Relaxed structures from a DFT study of an adlayer of RhCp on Rh(211)

They can include metastable forms and reference structures, such as a clean host or a free molecule. Learned potentials proposed many of the starting structures, and made any amorphous part.

A slab (C20H20Rh124), relaxed in rev-vdW-DF2 with the first 60 atoms held:
164
Lattice="13.4753 0 0 -2.6951 13.2031 0 0 0 27.5" pbc="T T F"
Rh 6.738 0 6
Rh -0.27 1.32 6
Rh 6.199 2.641 6
Rh -0.808 3.961 6
Rh 5.66 5.281 6
Rh -1.347 6.601 6
Rh 5.121 7.922 6
Rh -1.887 9.242 6
Rh 4.582 10.562 6
Rh -2.426 11.883 6
Rh 2.156 0.44 6.778
Rh 8.624 1.76 6.778
Rh 1.617 3.081 6.778
Rh 8.085 4.401 6.778
Rh 1.078 5.721 6.778
Rh 7.546 7.042 6.778
Rh 0.539 8.362 6.778
Rh 7.007 9.682 6.778
Rh 0 11.002 6.778
Rh 6.468 12.323 6.778
Rh 11.05 0.88 7.556
Rh 4.043 2.2 7.556
Rh 10.511 3.521 7.556
Rh 3.504 4.841 7.556
Rh 9.972 6.161 7.556
Rh 2.965 7.482 7.556
Rh 9.433 8.802 7.556
Rh 2.426 10.122 7.556
Rh 8.894 11.443 7.556
Rh 1.887 12.763 7.556
Rh 0 0 8.334
Rh 6.468 1.32 8.334
Rh -0.539 2.641 8.334
Rh 5.929 3.961 8.334
Rh -1.078 5.281 8.334
Rh 5.39 6.601 8.334
Rh -1.617 7.922 8.334
Rh 4.851 9.242 8.334
Rh -2.156 10.562 8.334
Rh 4.312 11.883 8.334
Rh 8.894 0.44 9.112
Rh 1.887 1.76 9.112
Rh 8.355 3.081 9.112
Rh 1.347 4.401 9.112
Rh 7.816 5.721 9.112
Rh 0.808 7.042 9.112
Rh 7.277 8.362 9.112
Rh 0.27 9.682 9.112
Rh 6.738 11.002 9.112
Rh -0.269 12.323 9.112
Rh 4.312 0.88 9.89
Rh 10.78 2.2 9.89
Rh 3.773 3.521 9.89
Rh 10.241 4.841 9.89
Rh 3.234 6.161 9.89
Rh 9.702 7.482 9.89
Rh 2.695 8.802 9.89
Rh 9.163 10.122 9.89
Rh 2.156 11.443 9.89
Rh 8.624 12.763 9.89
Rh 6.723 0.004 10.646
Rh 13.18 1.319 10.64
Rh 12.65 3.959 10.642
Rh 12.105 6.601 10.644
Rh 5.102 7.909 10.641
Rh 11.029 11.88 10.629
Rh 6.186 2.635 10.651
Rh 5.637 5.279 10.652
Rh 11.567 9.247 10.656
Rh 4.558 10.56 10.657
Rh 2.124 0.433 11.422
Rh 8.614 1.753 11.401
Rh 1.602 3.064 11.415
Rh 8.06 4.396 11.401
Rh 1.055 5.71 11.399
Rh 7.519 7.035 11.406
Rh 0.511 8.357 11.399
Rh 6.971 9.676 11.413
Rh -0.034 11.008 11.415
Rh 6.435 12.314 11.418
Rh 11.039 0.884 12.208
Rh 4.039 2.197 12.203
Rh 10.516 3.52 12.187
Rh 3.512 4.817 12.208
Rh 9.972 6.15 12.215
Rh 2.97 7.476 12.179
Rh 9.432 8.801 12.197
Rh 2.42 10.129 12.172
Rh 8.878 11.44 12.207
Rh 1.878 12.771 12.209
Rh 13.46 0.003 13
Rh 6.474 1.322 13
Rh -0.532 2.676 12.985
Rh 5.926 3.967 13.018
Rh -1.076 5.289 12.999
Rh 5.391 6.593 13.036
Rh -1.604 7.929 13.014
Rh 4.859 9.219 13.044
Rh -2.148 10.545 12.999
Rh 4.324 11.9 13.063
Rh 8.881 0.45 13.716
Rh 1.831 1.794 13.738
Rh 8.332 3.079 13.685
Rh 1.335 4.424 13.701
Rh 7.801 5.709 13.703
Rh 0.794 7.036 13.694
Rh 7.267 8.338 13.703
Rh 0.273 9.674 13.709
Rh 6.723 10.995 13.739
Rh -0.264 12.292 13.775
Rh 10.224 4.852 14.442
Rh 3.164 6.167 14.415
Rh 2.651 8.77 14.422
Rh 2.124 11.391 14.431
Rh 8.598 12.738 14.445
Rh 4.358 0.865 14.527
Rh 10.731 2.192 14.52
Rh 3.745 3.514 14.505
Rh 9.692 7.464 14.464
Rh 9.101 10.085 14.512
Rh 13.121 1.321 15.322
Rh 4.508 10.523 15.295
Rh 11.008 11.857 15.254
Rh 2.076 0.518 15.899
H 6.55 1.682 16.017
C 5.487 1.882 16.161
C 4.936 3.24 16.243
C 11.251 3.423 16.221
H -0.06 4.11 16.297
H 5.567 4.132 16.292
H -0.999 8.29 16.285
C 10.252 8.57 16.311
H 10.749 4.403 16.428
C 12.709 3.295 16.459
C 11.624 8.949 16.452
C 10.663 2.16 16.65
H 9.903 7.541 16.573
C 9.435 9.754 16.613
C 4.542 0.975 16.741
C 3.584 3.13 16.717
H 7 11.411 16.67
H 6.362 8.762 16.765
C 5.685 9.595 16.942
C -1.773 10.296 16.87
C 6.017 10.992 16.877
H 9.633 2.037 16.989
C 10.362 10.824 17.014
C 3.317 1.716 17.084
H 3.012 3.951 17.148
H 8.455 9.655 17.086
C 4.825 11.744 17.134
H 4.747 12.829 17.148
H 4.804 0.012 17.176
C 11.763 1.336 17.171
H -0.856 10.773 17.215
C 12.953 2.135 17.264
C 4.294 9.485 17.25
H 3.739 8.559 17.378
C 3.761 10.814 17.363
H 2.729 11.059 17.602
H 11.604 0.395 17.695
H 10.081 11.598 17.732
H 0.346 1.946 17.894
H 2.801 1.523 18.042

A slab (C20H20Rh124), relaxed in rev-vdW-DF2 with the first 60 atoms held:
164
Lattice="13.4753 0 0 -2.6951 13.2031 0 0 0 27.5" pbc="T T F"
Rh 6.738 0 6
Rh -0.27 1.32 6
Rh 6.199 2.641 6
Rh -0.808 3.961 6
Rh 5.66 5.281 6
Rh -1.347 6.601 6
Rh 5.121 7.922 6
Rh -1.887 9.242 6
Rh 4.582 10.562 6
Rh -2.426 11.883 6
Rh 2.156 0.44 6.778
Rh 8.624 1.76 6.778
Rh 1.617 3.081 6.778
Rh 8.085 4.401 6.778
Rh 1.078 5.721 6.778
Rh 7.546 7.042 6.778
Rh 0.539 8.362 6.778
Rh 7.007 9.682 6.778
Rh 0 11.002 6.778
Rh 6.468 12.323 6.778
Rh 11.05 0.88 7.556
Rh 4.043 2.2 7.556
Rh 10.511 3.521 7.556
Rh 3.504 4.841 7.556
Rh 9.972 6.161 7.556
Rh 2.965 7.482 7.556
Rh 9.433 8.802 7.556
Rh 2.426 10.122 7.556
Rh 8.894 11.443 7.556
Rh 1.887 12.763 7.556
Rh 0 0 8.334
Rh 6.468 1.32 8.334
Rh -0.539 2.641 8.334
Rh 5.929 3.961 8.334
Rh -1.078 5.281 8.334
Rh 5.39 6.601 8.334
Rh -1.617 7.922 8.334
Rh 4.851 9.242 8.334
Rh -2.156 10.562 8.334
Rh 4.312 11.883 8.334
Rh 8.894 0.44 9.112
Rh 1.887 1.76 9.112
Rh 8.355 3.081 9.112
Rh 1.347 4.401 9.112
Rh 7.816 5.721 9.112
Rh 0.808 7.042 9.112
Rh 7.277 8.362 9.112
Rh 0.27 9.682 9.112
Rh 6.738 11.002 9.112
Rh -0.269 12.323 9.112
Rh 4.312 0.88 9.89
Rh 10.78 2.2 9.89
Rh 3.773 3.521 9.89
Rh 10.241 4.841 9.89
Rh 3.234 6.161 9.89
Rh 9.702 7.482 9.89
Rh 2.695 8.802 9.89
Rh 9.163 10.122 9.89
Rh 2.156 11.443 9.89
Rh 8.624 12.763 9.89
Rh 13.183 1.327 10.639
Rh 12.653 3.949 10.637
Rh 5.638 5.279 10.633
Rh 11.574 9.239 10.627
Rh 4.558 10.566 10.64
Rh 4.03 13.19 10.633
Rh 6.174 2.637 10.655
Rh 12.103 6.598 10.655
Rh 5.103 7.918 10.653
Rh 11.026 11.877 10.655
Rh 2.115 0.431 11.403
Rh 8.584 1.753 11.404
Rh 1.587 3.079 11.402
Rh 8.044 4.393 11.409
Rh 1.041 5.709 11.403
Rh 7.508 7.039 11.413
Rh 0.497 8.353 11.409
Rh 6.97 9.671 11.404
Rh -0.039 10.995 11.412
Rh 6.436 12.316 11.4
Rh 11.053 0.874 12.176
Rh 4.031 2.201 12.163
Rh 10.496 3.526 12.181
Rh 3.515 4.844 12.191
Rh 9.962 6.162 12.165
Rh 2.942 7.475 12.168
Rh 9.431 8.802 12.194
Rh 2.426 10.114 12.179
Rh 8.883 11.441 12.163
Rh 1.874 12.769 12.18
Rh 0.008 0.022 13.04
Rh 6.456 1.302 13.024
Rh -0.539 2.639 13.023
Rh -1.073 5.27 13.035
Rh 4.847 9.264 13.034
Rh 11.314 10.548 13.041
Rh 4.317 11.887 13.028
Rh 5.944 3.982 13.059
Rh 5.404 6.589 13.054
Rh -1.601 7.941 13.059
Rh 8.885 0.436 13.703
Rh 1.89 1.781 13.709
Rh 8.341 3.067 13.729
Rh 1.346 4.389 13.705
Rh 7.833 5.731 13.723
Rh 0.809 7.028 13.726
Rh 7.262 8.365 13.727
Rh 0.267 9.691 13.718
Rh 6.741 11.012 13.707
Rh -0.286 12.316 13.729
Rh 4.26 0.866 14.416
Rh 10.725 2.184 14.408
Rh 3.741 3.51 14.432
Rh 10.199 4.823 14.417
Rh 3.208 6.16 14.427
Rh 9.678 7.473 14.429
Rh 2.641 8.793 14.417
Rh 9.127 10.123 14.426
Rh 2.101 11.431 14.412
Rh 8.569 12.76 14.421
Rh 6.136 2.573 15.287
Rh 12.068 6.536 15.297
Rh 5.036 7.963 15.296
Rh 10.967 11.913 15.287
H 8.777 3.011 16.634
H 1.222 5.905 16.583
H 7.21 9.578 16.567
H 0.048 12.681 16.637
H 0.681 1.235 16.723
H 7.692 0.532 16.751
C 7.735 2.781 16.846
C 0.197 6.173 16.834
C 6.364 8.943 16.824
C 0.617 0.166 16.914
C 7.165 1.467 16.927
H 7.3 6.909 16.915
H 0.278 8.415 16.867
H 4.652 10.398 16.915
C -0.991 12.437 16.851
H -0.826 4.176 16.974
C -0.881 5.26 17.048
C -0.309 7.508 16.996
C 6.407 7.521 17.018
C 5.016 9.378 17.017
C 6.696 3.734 17.105
H 6.81 4.812 17.093
H -0.929 10.21 17.134
C -1.508 11.128 17.123
C 10.21 12.638 17.24
C 5.778 1.609 17.252
C 5.089 7.077 17.346
C 11.779 7.42 17.326
C 4.226 8.225 17.338
H 5.075 0.794 17.408
C 5.487 3.013 17.36
C 11.422 6.029 17.35
C 10.564 11.25 17.368
H 9.219 13.062 17.383
H 11.107 8.252 17.519
H 4.518 3.443 17.604
H 10.439 5.628 17.582
H 4.785 6.056 17.561
H 3.163 8.224 17.564
H 9.881 10.442 17.623

A slab (C25H25Rh125), relaxed in rev-vdW-DF2 with the first 60 atoms held:
175
Lattice="13.4753 0 0 -2.6951 13.2031 0 0 0 27.5" pbc="T T F"
Rh 6.738 0 6
Rh -0.27 1.32 6
Rh 6.199 2.641 6
Rh -0.808 3.961 6
Rh 5.66 5.281 6
Rh -1.347 6.601 6
Rh 5.121 7.922 6
Rh -1.887 9.242 6
Rh 4.582 10.562 6
Rh -2.426 11.883 6
Rh 2.156 0.44 6.778
Rh 8.624 1.76 6.778
Rh 1.617 3.081 6.778
Rh 8.085 4.401 6.778
Rh 1.078 5.721 6.778
Rh 7.546 7.042 6.778
Rh 0.539 8.362 6.778
Rh 7.007 9.682 6.778
Rh 0 11.002 6.778
Rh 6.468 12.323 6.778
Rh 11.05 0.88 7.556
Rh 4.043 2.2 7.556
Rh 10.511 3.521 7.556
Rh 3.504 4.841 7.556
Rh 9.972 6.161 7.556
Rh 2.965 7.482 7.556
Rh 9.433 8.802 7.556
Rh 2.426 10.122 7.556
Rh 8.894 11.443 7.556
Rh 1.887 12.763 7.556
Rh 0 0 8.334
Rh 6.468 1.32 8.334
Rh -0.539 2.641 8.334
Rh 5.929 3.961 8.334
Rh -1.078 5.281 8.334
Rh 5.39 6.601 8.334
Rh -1.617 7.922 8.334
Rh 4.851 9.242 8.334
Rh -2.156 10.562 8.334
Rh 4.312 11.883 8.334
Rh 8.894 0.44 9.112
Rh 1.887 1.76 9.112
Rh 8.355 3.081 9.112
Rh 1.347 4.401 9.112
Rh 7.816 5.721 9.112
Rh 0.808 7.042 9.112
Rh 7.277 8.362 9.112
Rh 0.27 9.682 9.112
Rh 6.738 11.002 9.112
Rh -0.269 12.323 9.112
Rh 4.312 0.88 9.89
Rh 10.78 2.2 9.89
Rh 3.773 3.521 9.89
Rh 10.241 4.841 9.89
Rh 3.234 6.161 9.89
Rh 9.702 7.482 9.89
Rh 2.695 8.802 9.89
Rh 9.163 10.122 9.89
Rh 2.156 11.443 9.89
Rh 8.624 12.763 9.89
Rh 6.726 0.008 10.64
Rh 6.189 2.629 10.638
Rh 12.648 3.96 10.649
Rh 12.114 6.596 10.645
Rh 5.098 7.919 10.635
Rh 11.032 11.877 10.632
Rh 13.181 1.323 10.651
Rh 5.635 5.279 10.653
Rh 11.566 9.24 10.653
Rh 4.558 10.562 10.658
Rh 2.125 0.436 11.424
Rh 8.611 1.752 11.403
Rh 1.597 3.075 11.4
Rh 8.048 4.395 11.402
Rh 1.051 5.712 11.403
Rh 7.506 7.039 11.408
Rh 0.51 8.353 11.401
Rh 6.972 9.687 11.419
Rh -0.032 10.993 11.396
Rh 6.439 12.316 11.417
Rh 11.044 0.875 12.216
Rh 4.036 2.199 12.189
Rh 10.516 3.508 12.191
Rh 3.499 4.838 12.171
Rh 9.96 6.158 12.185
Rh 2.971 7.48 12.187
Rh 9.423 8.814 12.194
Rh 2.42 10.121 12.17
Rh 8.871 11.452 12.229
Rh 1.879 12.75 12.183
Rh 6.464 1.329 13.025
Rh -0.515 2.655 13.012
Rh 5.925 3.954 13.043
Rh -1.072 5.271 13.019
Rh 11.854 7.922 13.006
Rh 4.86 9.23 13.05
Rh -2.138 10.543 12.991
Rh 10.749 13.18 12.974
Rh 5.391 6.616 13.064
Rh 4.321 11.912 13.059
Rh 8.877 0.447 13.707
Rh 8.336 3.079 13.684
Rh 1.35 4.408 13.716
Rh 7.799 5.722 13.72
Rh 0.791 7.031 13.694
Rh 7.267 8.361 13.703
Rh 0.273 9.666 13.711
Rh 6.736 11.022 13.743
Rh 1.873 1.759 13.796
Rh -0.283 12.307 13.77
Rh 4.294 0.865 14.412
Rh 3.721 3.528 14.424
Rh 10.19 4.85 14.393
Rh 3.201 6.156 14.437
Rh 9.665 7.477 14.443
Rh 2.643 8.774 14.429
Rh 2.12 11.405 14.416
Rh 10.73 2.25 14.521
Rh 9.114 10.081 14.511
Rh 8.606 12.797 14.626
Rh 11.051 11.79 15.223
Rh -0.252 1.265 15.267
Rh 5.596 5.21 15.323
Rh 4.465 10.548 15.297
Rh 2.151 0.413 16.045
H -0.967 7.917 16.276
C 10.296 8.297 16.329
C 11.691 8.624 16.421
H 7.183 11.015 16.416
H 9.025 1.56 16.547
C 10.113 1.56 16.461
H 8.166 4.244 16.5
C 10.944 2.725 16.619
H 6.133 8.559 16.593
C 9.542 9.541 16.574
C 10.937 0.35 16.668
H 9.929 7.314 16.69
C 6.168 10.792 16.728
H 5.098 0.638 16.808
C 7.202 4.651 16.8
H 7.6 6.862 16.846
C 5.614 9.477 16.849
C -1.639 9.972 16.767
H 10.582 3.729 16.855
C 10.527 10.58 16.915
C 12.287 2.276 16.991
H 5.933 2.816 17.018
C 6.898 6.042 16.982
H -0.686 10.436 17.002
C 12.261 0.846 17.113
C 6.02 3.897 17.073
H 8.578 9.502 17.09
C 5.146 11.738 17.072
H 5.247 12.82 17.069
C 4.077 0.582 17.193
H 7.81 12.687 17.177
H 3.428 2.733 17.335
C 4.258 9.606 17.291
H -0.453 2.946 17.44
C 4.984 4.827 17.422
C 5.532 6.146 17.376
C 3.976 11.006 17.431
H 1.058 11.569 17.436
C 3.219 1.688 17.529
H 3.559 8.796 17.488
H 4.992 7.053 17.623
C 0.694 12.583 17.578
H 3.965 4.596 17.716
H 10.288 11.343 17.662
H 12.905 0.266 17.769
H 3.047 11.436 17.787
C 2.037 1.173 18.14
C -0.555 12.949 18.169
H 1.212 1.766 18.526
H -1.279 12.258 18.593

A slab (C25H25Rh125), relaxed in rev-vdW-DF2 with the first 60 atoms held:
175
Lattice="13.4753 0 0 -2.6951 13.2031 0 0 0 27.5" pbc="T T F"
Rh 6.738 0 6
Rh -0.27 1.32 6
Rh 6.199 2.641 6
Rh -0.808 3.961 6
Rh 5.66 5.281 6
Rh -1.347 6.601 6
Rh 5.121 7.922 6
Rh -1.887 9.242 6
Rh 4.582 10.562 6
Rh -2.426 11.883 6
Rh 2.156 0.44 6.778
Rh 8.624 1.76 6.778
Rh 1.617 3.081 6.778
Rh 8.085 4.401 6.778
Rh 1.078 5.721 6.778
Rh 7.546 7.042 6.778
Rh 0.539 8.362 6.778
Rh 7.007 9.682 6.778
Rh 0 11.002 6.778
Rh 6.468 12.323 6.778
Rh 11.05 0.88 7.556
Rh 4.043 2.2 7.556
Rh 10.511 3.521 7.556
Rh 3.504 4.841 7.556
Rh 9.972 6.161 7.556
Rh 2.965 7.482 7.556
Rh 9.433 8.802 7.556
Rh 2.426 10.122 7.556
Rh 8.894 11.443 7.556
Rh 1.887 12.763 7.556
Rh 0 0 8.334
Rh 6.468 1.32 8.334
Rh -0.539 2.641 8.334
Rh 5.929 3.961 8.334
Rh -1.078 5.281 8.334
Rh 5.39 6.601 8.334
Rh -1.617 7.922 8.334
Rh 4.851 9.242 8.334
Rh -2.156 10.562 8.334
Rh 4.312 11.883 8.334
Rh 8.894 0.44 9.112
Rh 1.887 1.76 9.112
Rh 8.355 3.081 9.112
Rh 1.347 4.401 9.112
Rh 7.816 5.721 9.112
Rh 0.808 7.042 9.112
Rh 7.277 8.362 9.112
Rh 0.27 9.682 9.112
Rh 6.738 11.002 9.112
Rh -0.269 12.323 9.112
Rh 4.312 0.88 9.89
Rh 10.78 2.2 9.89
Rh 3.773 3.521 9.89
Rh 10.241 4.841 9.89
Rh 3.234 6.161 9.89
Rh 9.702 7.482 9.89
Rh 2.695 8.802 9.89
Rh 9.163 10.122 9.89
Rh 2.156 11.443 9.89
Rh 8.624 12.763 9.89
Rh 6.726 0.008 10.639
Rh 6.189 2.63 10.638
Rh 12.648 3.96 10.649
Rh 12.113 6.596 10.645
Rh 5.098 7.919 10.635
Rh 11.031 11.878 10.633
Rh 13.181 1.323 10.652
Rh 5.635 5.279 10.653
Rh 11.566 9.24 10.652
Rh 4.559 10.562 10.658
Rh 2.124 0.435 11.425
Rh 8.611 1.752 11.402
Rh 1.597 3.075 11.399
Rh 8.047 4.396 11.401
Rh 1.051 5.713 11.403
Rh 7.506 7.04 11.408
Rh 0.51 8.354 11.401
Rh 6.972 9.688 11.42
Rh -0.032 10.993 11.396
Rh 6.439 12.316 11.417
Rh 11.044 0.875 12.216
Rh 4.036 2.2 12.189
Rh 10.515 3.51 12.189
Rh 3.498 4.838 12.171
Rh 9.958 6.161 12.186
Rh 2.971 7.48 12.187
Rh 9.423 8.814 12.194
Rh 2.42 10.121 12.17
Rh 8.871 11.455 12.229
Rh 1.879 12.75 12.183
Rh 6.463 1.33 13.025
Rh -0.516 2.656 13.009
Rh 5.925 3.955 13.043
Rh -1.072 5.272 13.018
Rh 11.855 7.923 13.005
Rh 4.86 9.23 13.05
Rh -2.137 10.544 12.992
Rh 10.75 13.179 12.98
Rh 5.391 6.617 13.064
Rh 4.32 11.913 13.059
Rh 8.875 0.448 13.705
Rh 8.334 3.081 13.683
Rh 1.349 4.408 13.715
Rh 7.8 5.724 13.719
Rh 0.79 7.032 13.694
Rh 7.267 8.362 13.704
Rh 0.273 9.666 13.71
Rh 6.734 11.024 13.744
Rh 1.872 1.76 13.794
Rh -0.283 12.307 13.774
Rh 4.293 0.865 14.411
Rh 3.722 3.53 14.424
Rh 10.191 4.853 14.393
Rh 3.2 6.157 14.437
Rh 9.672 7.479 14.446
Rh 2.644 8.774 14.429
Rh 2.117 11.405 14.416
Rh 10.726 2.252 14.516
Rh 9.111 10.085 14.509
Rh 8.603 12.803 14.63
Rh 11.048 11.794 15.228
Rh -0.256 1.274 15.265
Rh 5.594 5.213 15.325
Rh 4.464 10.55 15.295
Rh 2.149 0.428 16.045
H -0.964 8.018 16.269
C 10.293 8.352 16.324
C 11.678 8.705 16.418
H 7.168 11.056 16.422
H 9.019 1.57 16.544
C 10.107 1.574 16.459
H 8.172 4.259 16.497
C 10.933 2.744 16.609
H 6.15 8.589 16.614
C 9.512 9.574 16.581
C 10.937 0.369 16.671
H 9.947 7.351 16.661
C 6.155 10.822 16.733
H 5.094 0.642 16.816
H 10.567 3.748 16.841
C 7.209 4.668 16.798
H 7.605 6.879 16.82
C -1.681 10.059 16.778
C 5.617 9.502 16.859
C 10.473 10.631 16.936
C 12.279 2.303 16.981
H 5.944 2.834 17.042
C 6.905 6.061 16.968
H -0.739 10.529 17.044
C 12.258 0.874 17.113
C 6.03 3.916 17.084
H 8.545 9.511 17.089
C 5.12 11.758 17.066
H 5.207 12.841 17.056
C 4.072 0.606 17.199
H 7.814 12.707 17.186
H 3.444 2.767 17.274
C 4.257 9.615 17.293
H -0.464 2.98 17.422
C 4.995 4.848 17.431
C 5.541 6.167 17.369
C 3.956 11.012 17.422
C 3.223 1.73 17.499
H 3.567 8.798 17.491
H 1.027 11.605 17.504
H 5.001 7.075 17.61
C 0.674 12.626 17.613
H 3.979 4.617 17.736
H 10.214 11.394 17.677
H 12.905 0.302 17.774
H 3.019 11.433 17.768
C 2.032 1.246 18.117
C -0.575 13.021 18.186
H 1.212 1.857 18.482
H -1.31 12.35 18.623

A slab (C25H25Rh125), relaxed in rev-vdW-DF2 with the first 60 atoms held:
175
Lattice="13.4753 0 0 -2.6951 13.2031 0 0 0 27.5" pbc="T T F"
Rh 6.738 0 6
Rh -0.27 1.32 6
Rh 6.199 2.641 6
Rh -0.808 3.961 6
Rh 5.66 5.281 6
Rh -1.347 6.601 6
Rh 5.121 7.922 6
Rh -1.887 9.242 6
Rh 4.582 10.562 6
Rh -2.426 11.883 6
Rh 2.156 0.44 6.778
Rh 8.624 1.76 6.778
Rh 1.617 3.081 6.778
Rh 8.085 4.401 6.778
Rh 1.078 5.721 6.778
Rh 7.546 7.042 6.778
Rh 0.539 8.362 6.778
Rh 7.007 9.682 6.778
Rh 0 11.002 6.778
Rh 6.468 12.323 6.778
Rh 11.05 0.88 7.556
Rh 4.043 2.2 7.556
Rh 10.511 3.521 7.556
Rh 3.504 4.841 7.556
Rh 9.972 6.161 7.556
Rh 2.965 7.482 7.556
Rh 9.433 8.802 7.556
Rh 2.426 10.122 7.556
Rh 8.894 11.443 7.556
Rh 1.887 12.763 7.556
Rh 0 0 8.334
Rh 6.468 1.32 8.334
Rh -0.539 2.641 8.334
Rh 5.929 3.961 8.334
Rh -1.078 5.281 8.334
Rh 5.39 6.601 8.334
Rh -1.617 7.922 8.334
Rh 4.851 9.242 8.334
Rh -2.156 10.562 8.334
Rh 4.312 11.883 8.334
Rh 8.894 0.44 9.112
Rh 1.887 1.76 9.112
Rh 8.355 3.081 9.112
Rh 1.347 4.401 9.112
Rh 7.816 5.721 9.112
Rh 0.808 7.042 9.112
Rh 7.277 8.362 9.112
Rh 0.27 9.682 9.112
Rh 6.738 11.002 9.112
Rh -0.269 12.323 9.112
Rh 4.312 0.88 9.89
Rh 10.78 2.2 9.89
Rh 3.773 3.521 9.89
Rh 10.241 4.841 9.89
Rh 3.234 6.161 9.89
Rh 9.702 7.482 9.89
Rh 2.695 8.802 9.89
Rh 9.163 10.122 9.89
Rh 2.156 11.443 9.89
Rh 8.624 12.763 9.89
Rh 6.189 2.631 10.641
Rh 12.644 3.946 10.648
Rh 12.109 6.594 10.65
Rh 5.107 7.93 10.635
Rh 11.568 9.24 10.646
Rh 4.563 10.562 10.65
Rh 6.724 0 10.653
Rh 13.181 1.321 10.656
Rh 5.637 5.277 10.65
Rh 11.025 11.873 10.653
Rh 2.119 0.432 11.435
Rh 8.609 1.757 11.402
Rh 1.59 3.067 11.405
Rh 8.052 4.399 11.405
Rh 1.041 5.705 11.398
Rh 7.509 7.039 11.406
Rh 0.506 8.353 11.402
Rh 6.984 9.682 11.408
Rh -0.031 10.995 11.396
Rh 6.441 12.321 11.403
Rh 11.045 0.876 12.193
Rh 4.029 2.207 12.189
Rh 10.512 3.516 12.202
Rh 3.496 4.834 12.158
Rh 9.947 6.18 12.206
Rh 2.96 7.473 12.172
Rh 9.434 8.812 12.19
Rh 2.43 10.13 12.175
Rh 8.875 11.446 12.208
Rh 1.86 12.766 12.193
Rh 6.446 1.327 13.02
Rh -0.531 2.652 13.029
Rh -1.055 5.271 13.032
Rh 5.397 6.614 13.036
Rh -1.588 7.932 13.032
Rh 4.841 9.24 13.023
Rh -2.142 10.55 13.013
Rh 4.308 11.894 13.041
Rh 10.758 13.178 13.024
Rh 5.934 3.954 13.055
Rh 8.858 0.435 13.681
Rh 8.328 3.087 13.686
Rh 1.366 4.385 13.706
Rh 7.808 5.727 13.727
Rh 0.817 7.044 13.702
Rh 7.244 8.37 13.689
Rh 0.283 9.684 13.705
Rh 6.712 11.01 13.7
Rh 1.847 1.757 13.82
Rh -0.281 12.291 13.805
Rh 4.292 0.883 14.423
Rh 3.738 3.549 14.421
Rh 10.208 4.855 14.415
Rh 3.213 6.164 14.405
Rh 2.658 8.791 14.407
Rh 2.13 11.405 14.422
Rh 10.695 2.231 14.522
Rh 9.743 7.461 14.457
Rh 9.059 10.121 14.505
Rh 8.587 12.768 14.545
Rh 13.146 1.272 15.331
Rh 5.581 5.292 15.305
Rh -1.302 6.472 15.338
Rh 10.995 11.822 15.294
Rh 2.148 0.404 16.054
C 9.898 9.092 16.129
H 10.054 7.957 16.227
H -1.373 9.578 16.199
H 8.801 1.254 16.338
C 9.892 1.306 16.345
H 1.589 6.369 16.281
C 11.095 9.932 16.399
C 10.738 0.12 16.548
H 0.032 4.175 16.493
H 8.208 6.153 16.498
H 4.929 1.688 16.61
C 0.556 6.351 16.633
C 10.652 2.486 16.652
H 6.07 7.826 16.697
C -0.254 5.183 16.788
C 7.192 5.868 16.767
H 10.199 3.441 16.916
C 6.073 6.757 16.899
H 7.601 12.392 16.91
C 4.03 1.226 17.031
C 8.827 9.635 16.962
C 12.019 0.633 17.086
C 11.984 2.059 17.091
H 7.35 3.64 17.05
C 6.741 4.541 17.075
C -0.191 7.483 17.088
H 0.173 8.508 17.093
H 7.837 9.196 17.06
H 2.629 2.976 17.338
C 4.942 5.984 17.314
H 1.938 12.272 17.255
C 5.357 4.615 17.422
C 11.977 5.6 17.369
C 10.716 10.888 17.395
C 1.206 13.056 17.441
C 2.847 1.92 17.486
H 3.95 6.374 17.53
C 12.027 7.018 17.559
H 12.676 0.039 17.713
H 12.645 2.687 17.689
H 4.737 3.785 17.748
H 11.158 4.958 17.676
C 9.338 10.679 17.725
H 11.248 7.629 18.009
H -2.076 11.47 18.002
C 2.026 0.982 18.191
C -0.01 12.913 18.161
H 8.779 11.255 18.461
H -0.341 11.998 18.643
H 1.091 1.21 18.698
